Relaxed surfaces of LaGeSbO6 (P312)

Miller indices refer to the conventional cell with roughly a = 5.1 Å, c = 5.2 Å. A slab's termination, or an adsorbate's site, needn't be the most stable one. Unless it was free, the lattice is the bulk crystal's, which may come from another functional.

A (10-11) slab (4 Ge, 4 La, 24 O and 4 Sb atoms), relaxed in r2SCAN with the first 15 atoms held:
36
Lattice="5.1267 0 0 2.5634 6.8725 0 0 0 28.0587" pbc="T T F"
O 3.207 6.801 11.4
Ge 2.563 5.05 11.79
O 1.648 3.401 12.059
La 2.563 1.136 12.355
O 6.131 5.777 12.61
Sb 5.127 4.094 12.919
O 4.483 2.277 13.388
O 3.479 5.057 13.461
O 1.559 1.253 14.598
O 5.77 3.933 14.789
Ge 5.127 2.182 15.179
O 4.211 0.533 15.448
La 2.563 5.14 15.744
O 3.568 2.908 15.999
Sb 2.563 1.226 16.308
O 4.037 0.177 7.895
O 3.202 2.796 8.068
Ge 2.671 1.197 8.612
O 4.253 6.362 8.642
La 4.912 3.967 8.943
O 0.997 1.812 9.231
Sb 5.141 0.071 9.488
O 1.941 5.124 9.999
O 3.548 1.089 10.232
O 4.128 4.112 11.218
O 0.911 2.201 16.873
O 4.418 6.326 16.872
O 6.621 5.273 17.907
O 3.179 1.129 18.21
Ge 5.103 6.256 18.654
O 4.22 4.541 18.951
La 5.264 2.309 19.076
O 0.963 0.005 19.493
Sb 2.46 5.178 19.584
O 1.914 3.449 20.143
O 6.093 6.235 20.231

A (2-1-12) slab (6 Ge, 6 La, 36 O and 6 Sb atoms), relaxed in r2SCAN:
54
Lattice="7.335 0 0 0 8.8797 0 0 0 27.2425" pbc="T T F"
O 1.68 4.491 7.981
O 3.778 2.661 8.841
O 3.719 6.123 8.815
Sb 1.95 3.026 9.223
La 5.317 4.518 9.201
Ge 2.029 5.824 9.247
O 0.098 6.038 9.338
O 7.315 2.793 9.433
O 6.762 0.057 9.646
O 1.864 1.446 10.385
O 1.971 7.329 10.358
O 2.235 4.474 10.525
La 3.864 0.002 10.71
Sb 0.01 7.422 10.74
Ge 7.302 1.451 10.759
O 5.471 1.719 11.227
O 5.429 7.117 11.247
O 5.373 4.493 11.54
O 0.321 0.048 11.988
O 0.219 2.689 12.263
O 0.159 6.156 12.307
Ge 5.653 5.938 12.729
Sb 5.648 2.961 12.76
La 1.82 4.448 12.928
O 3.772 6.016 13.083
O 3.709 2.815 13.176
O 3.434 0.058 13.25
O 6.03 4.497 13.992
O 5.755 7.254 14.066
O 5.692 1.576 14.16
La 0.309 0.009 14.314
Ge 3.81 1.498 14.514
Sb 3.816 7.401 14.482
O 1.969 1.716 14.935
O 1.91 7.129 14.979
O 1.808 4.488 15.254
O 4.091 0.054 15.702
O 4.035 2.677 15.996
O 3.993 6.159 16.015
Sb 2.119 2.982 16.502
La 5.599 4.442 16.532
Ge 2.162 5.891 16.483
O 7.228 0.034 16.717
O 0.157 2.889 16.885
O 0.265 5.886 16.858
O 2.702 4.497 17.597
O 2.148 7.233 17.81
O 2.031 1.598 17.904
La 4.146 0.078 18.041
Ge 0.099 1.384 17.996
Sb 0.178 7.466 18.02
O 5.744 1.684 18.428
O 5.686 7.1 18.402
O 0.449 0.052 19.261

A (11-22) slab (6 Ge, 6 La, 36 O and 6 Sb atoms), relaxed in r2SCAN:
54
Lattice="7.335 0 0 0 8.8797 0 0 0 25.4023" pbc="T T F"
O 2.726 4.449 7.613
O 3.383 6.836 8.045
O 0.309 1.638 8.106
O 3.295 1.84 8.097
O 0.508 7.092 8.052
Sb 1.665 2.909 8.316
La 5.284 4.561 8.291
Ge 1.742 5.902 8.3
O 0.394 4.45 8.412
O 4.875 0.081 9.589
La 7.317 8.715 9.639
O 5.075 2.864 9.806
Ge 3.661 1.512 9.879
O 5.213 6.113 9.92
Sb 3.664 7.415 9.891
O 2.161 6.04 10.093
O 2.426 0.058 10.173
O 2.213 2.831 10.172
O 6.723 4.518 11.505
O 6.945 1.637 11.699
O 4.009 1.667 11.732
O 6.876 7.21 11.697
Sb 5.504 2.98 11.766
Ge 5.488 5.934 11.841
O 4.041 7.188 11.829
La 1.829 4.471 11.939
O 4.262 4.509 12.036
O 1.113 0.069 13.366
La 3.546 0.031 13.463
Ge 7.222 1.494 13.561
O 1.334 2.748 13.573
Sb 7.206 7.42 13.636
O 5.834 2.771 13.705
O 1.366 6.107 13.67
O 5.764 6.077 13.703
O 5.987 0.078 13.897
O 2.949 4.498 15.23
O 3.162 7.271 15.23
O 3.214 1.6 15.309
O 0.162 1.673 15.482
Sb 1.711 2.975 15.512
Ge 1.714 5.952 15.523
O 0.3 7.304 15.596
La 5.393 4.275 15.764
O 0.5 4.521 15.814
O 4.981 0.01 16.99
La 0.091 0.121 17.111
Ge 3.633 1.462 17.102
Sb 3.71 7.349 17.086
O 5.066 6.078 17.297
O 2.08 6.28 17.305
O 1.992 2.396 17.357
O 4.867 2.652 17.351
O 2.649 0.009 17.789

A (10-10) slab (3 Ge, 3 La, 18 O and 3 Sb atoms), relaxed in r2SCAN with the first 9 atoms held:
27
Lattice="5.1267 0 0 0 5.2459 0 0 0 27.5313" pbc="T T F"
Ge 0 2.623 12.26
O 1.559 1.538 12.417
O 3.568 3.707 12.417
O 4.211 1.538 13.531
O 0.915 3.707 13.531
Sb 2.563 2.623 13.74
La 0 0 15.22
O 1.92 1.538 15.271
O 3.207 3.707 15.271
O 4.013 1.733 7.812
O 1.114 3.513 7.812
Ge 2.563 2.623 8.22
O 1.614 1.443 9.19
O 3.512 3.803 9.19
Sb 0 2.623 9.252
O 4.443 1.565 10.773
O 0.683 3.681 10.773
La 2.563 0 11.005
Ge 2.563 2.623 16.723
O 4.139 1.582 16.794
O 0.988 3.664 16.794
O 1.642 1.521 17.929
O 3.485 3.725 17.929
Sb 0 2.623 18.303
La 2.563 0 19.415
O 4.349 1.426 19.584
O 0.777 3.82 19.584
